Relaxed structures from a DFT study of Zr on Mo's site in Mo (Im-3m)

They can include metastable forms and reference structures, such as a clean host or a free molecule. Learned potentials proposed many of the starting structures, and made any amorphous part.

A periodic cell (Mo215Zr), relaxed in r2SCAN:
216
Lattice="-9.4532 9.4532 9.4532 9.4532 -9.4532 9.4532 9.4532 9.4532 -9.4532" pbc="T T T"
Mo 7.847 7.847 -7.847
Mo 6.304 6.304 -6.304
Mo 9.453 6.294 -6.294
Mo 6.294 9.453 -6.294
Mo 4.727 4.727 -4.727
Mo 7.878 4.726 -4.726
Mo 11.028 4.726 -4.726
Mo 4.726 7.878 -4.726
Mo 7.877 7.877 -4.714
Mo 4.726 11.028 -4.726
Mo 6.301 3.151 -3.151
Mo 9.453 3.15 -3.15
Mo 12.605 3.151 -3.151
Mo 3.151 6.301 -3.151
Mo 6.302 6.302 -3.152
Mo 3.15 9.453 -3.15
Mo 3.151 12.605 -3.151
Mo 3.149 3.149 -3.149
Mo 9.453 6.301 -3.148
Mo 6.301 9.453 -3.148
Mo 1.606 1.606 -1.606
Mo 4.739 1.576 -1.576
Mo 7.88 1.576 -1.576
Mo 11.026 1.576 -1.576
Mo 14.168 1.576 -1.576
Mo 1.576 4.739 -1.576
Mo 4.727 4.727 -1.575
Mo 7.878 4.727 -1.575
Mo 11.029 4.727 -1.575
Mo 1.576 7.88 -1.576
Mo 4.727 7.878 -1.575
Mo 7.877 7.877 -1.573
Mo 1.576 11.026 -1.576
Mo 4.727 11.029 -1.575
Mo 1.576 14.168 -1.576
Zr 0 0 0
Mo 3.17 0 0
Mo 6.31 0 0
Mo 9.453 0 0
Mo 12.597 0 0
Mo 15.736 0 0
Mo 0 3.17 0
Mo 3.159 3.159 0
Mo 6.306 3.152 0
Mo 9.453 3.152 0
Mo 12.601 3.152 0
Mo 0 6.31 0
Mo 3.152 6.306 0
Mo 6.303 6.303 0
Mo 9.453 6.301 0
Mo 0 9.453 0
Mo 3.152 9.453 0
Mo 6.301 9.453 0
Mo 0 12.597 0
Mo 3.152 12.601 0
Mo 0 15.736 0
Mo 1.606 -1.606 1.606
Mo 4.739 -1.576 1.576
Mo 7.88 -1.576 1.576
Mo 11.026 -1.576 1.576
Mo 14.168 -1.576 1.576
Mo -1.606 1.606 1.606
Mo 1.606 1.606 1.606
Mo 4.739 1.576 1.576
Mo 7.88 1.576 1.576
Mo 11.026 1.576 1.576
Mo 14.168 1.576 1.576
Mo -1.576 4.739 1.576
Mo 1.576 4.739 1.576
Mo 4.727 4.727 1.575
Mo 7.878 4.727 1.575
Mo 11.029 4.727 1.575
Mo -1.576 7.88 1.576
Mo 1.576 7.88 1.576
Mo 4.727 7.878 1.575
Mo 7.877 7.877 1.573
Mo -1.576 11.026 1.576
Mo 1.576 11.026 1.576
Mo 4.727 11.029 1.575
Mo -1.576 14.168 1.576
Mo 1.576 14.168 1.576
Mo 3.149 -3.149 3.149
Mo -3.149 3.149 3.149
Mo 3.149 3.149 3.149
Mo 9.453 6.301 3.148
Mo 6.301 9.453 3.148
Mo 6.301 -3.151 3.151
Mo 9.453 -3.15 3.15
Mo 12.605 -3.151 3.151
Mo 0 0 3.17
Mo 3.159 0 3.159
Mo 6.306 0 3.152
Mo 9.453 0 3.152
Mo 12.601 0 3.152
Mo 0 3.159 3.159
Mo 6.301 3.151 3.151
Mo 9.453 3.15 3.15
Mo 12.605 3.151 3.151
Mo -3.151 6.301 3.151
Mo 0 6.306 3.152
Mo 3.151 6.301 3.151
Mo 6.302 6.302 3.152
Mo -3.15 9.453 3.15
Mo 0 9.453 3.152
Mo 3.15 9.453 3.15
Mo -3.151 12.605 3.151
Mo 0 12.601 3.152
Mo 3.151 12.605 3.151
Mo 4.727 -4.727 4.727
Mo 7.878 -4.726 4.726
Mo 11.028 -4.726 4.726
Mo 1.576 -1.576 4.739
Mo 4.727 -1.575 4.727
Mo 7.878 -1.575 4.727
Mo 11.029 -1.575 4.727
Mo -1.576 1.576 4.739
Mo 1.576 1.576 4.739
Mo 4.727 1.575 4.727
Mo 7.878 1.575 4.727
Mo 11.029 1.575 4.727
Mo -4.727 4.727 4.727
Mo -1.575 4.727 4.727
Mo 1.575 4.727 4.727
Mo 4.727 4.727 4.727
Mo 7.878 4.726 4.726
Mo 11.028 4.726 4.726
Mo -4.726 7.878 4.726
Mo -1.575 7.878 4.727
Mo 1.575 7.878 4.727
Mo 4.726 7.878 4.726
Mo 7.877 7.877 4.714
Mo -4.726 11.028 4.726
Mo -1.575 11.029 4.727
Mo 1.575 11.029 4.727
Mo 4.726 11.028 4.726
Mo 6.304 -6.304 6.304
Mo 9.453 -6.294 6.294
Mo 3.151 -3.151 6.301
Mo 6.302 -3.152 6.302
Mo 9.453 -3.148 6.301
Mo 0 0 6.31
Mo 3.152 0 6.306
Mo 6.303 0 6.303
Mo 9.453 0 6.301
Mo 9.453 3.148 6.301
Mo -3.151 3.151 6.301
Mo 0 3.152 6.306
Mo 3.151 3.151 6.301
Mo 6.302 3.152 6.302
Mo -6.304 6.304 6.304
Mo -3.152 6.302 6.302
Mo 0 6.303 6.303
Mo 3.152 6.302 6.302
Mo 6.304 6.304 6.304
Mo 9.453 6.294 6.294
Mo -6.294 9.453 6.294
Mo -3.148 9.453 6.301
Mo 0 9.453 6.301
Mo 3.148 9.453 6.301
Mo 6.294 9.453 6.294
Mo 7.847 -7.847 7.847
Mo -7.847 7.847 7.847
Mo 7.847 7.847 7.847
Mo 4.726 -4.726 7.878
Mo 7.877 -4.714 7.877
Mo 1.576 -1.576 7.88
Mo 4.727 -1.575 7.878
Mo 7.877 -1.573 7.877
Mo -1.576 1.576 7.88
Mo 1.576 1.576 7.88
Mo 4.727 1.575 7.878
Mo 7.877 1.573 7.877
Mo -4.726 4.726 7.878
Mo -1.575 4.727 7.878
Mo 1.575 4.727 7.878
Mo 4.726 4.726 7.878
Mo 7.877 4.714 7.877
Mo -4.714 7.877 7.877
Mo -1.573 7.877 7.877
Mo 1.573 7.877 7.877
Mo 4.714 7.877 7.877
Mo 6.294 -6.294 9.453
Mo 3.15 -3.15 9.453
Mo 6.301 -3.148 9.453
Mo 0 0 9.453
Mo 3.152 0 9.453
Mo 6.301 0 9.453
Mo 6.301 3.148 9.453
Mo -3.15 3.15 9.453
Mo 0 3.152 9.453
Mo 3.15 3.15 9.453
Mo -6.294 6.294 9.453
Mo -3.148 6.301 9.453
Mo 0 6.301 9.453
Mo 3.148 6.301 9.453
Mo 6.294 6.294 9.453
Mo 4.726 -4.726 11.028
Mo 1.576 -1.576 11.026
Mo 4.727 -1.575 11.029
Mo -1.576 1.576 11.026
Mo 1.576 1.576 11.026
Mo 4.727 1.575 11.029
Mo -4.726 4.726 11.028
Mo -1.575 4.727 11.029
Mo 1.575 4.727 11.029
Mo 4.726 4.726 11.028
Mo 3.151 -3.151 12.605
Mo 0 0 12.597
Mo 3.152 0 12.601
Mo -3.151 3.151 12.605
Mo 0 3.152 12.601
Mo 3.151 3.151 12.605
Mo 1.576 -1.576 14.168
Mo -1.576 1.576 14.168
Mo 1.576 1.576 14.168
Mo 0 0 15.736
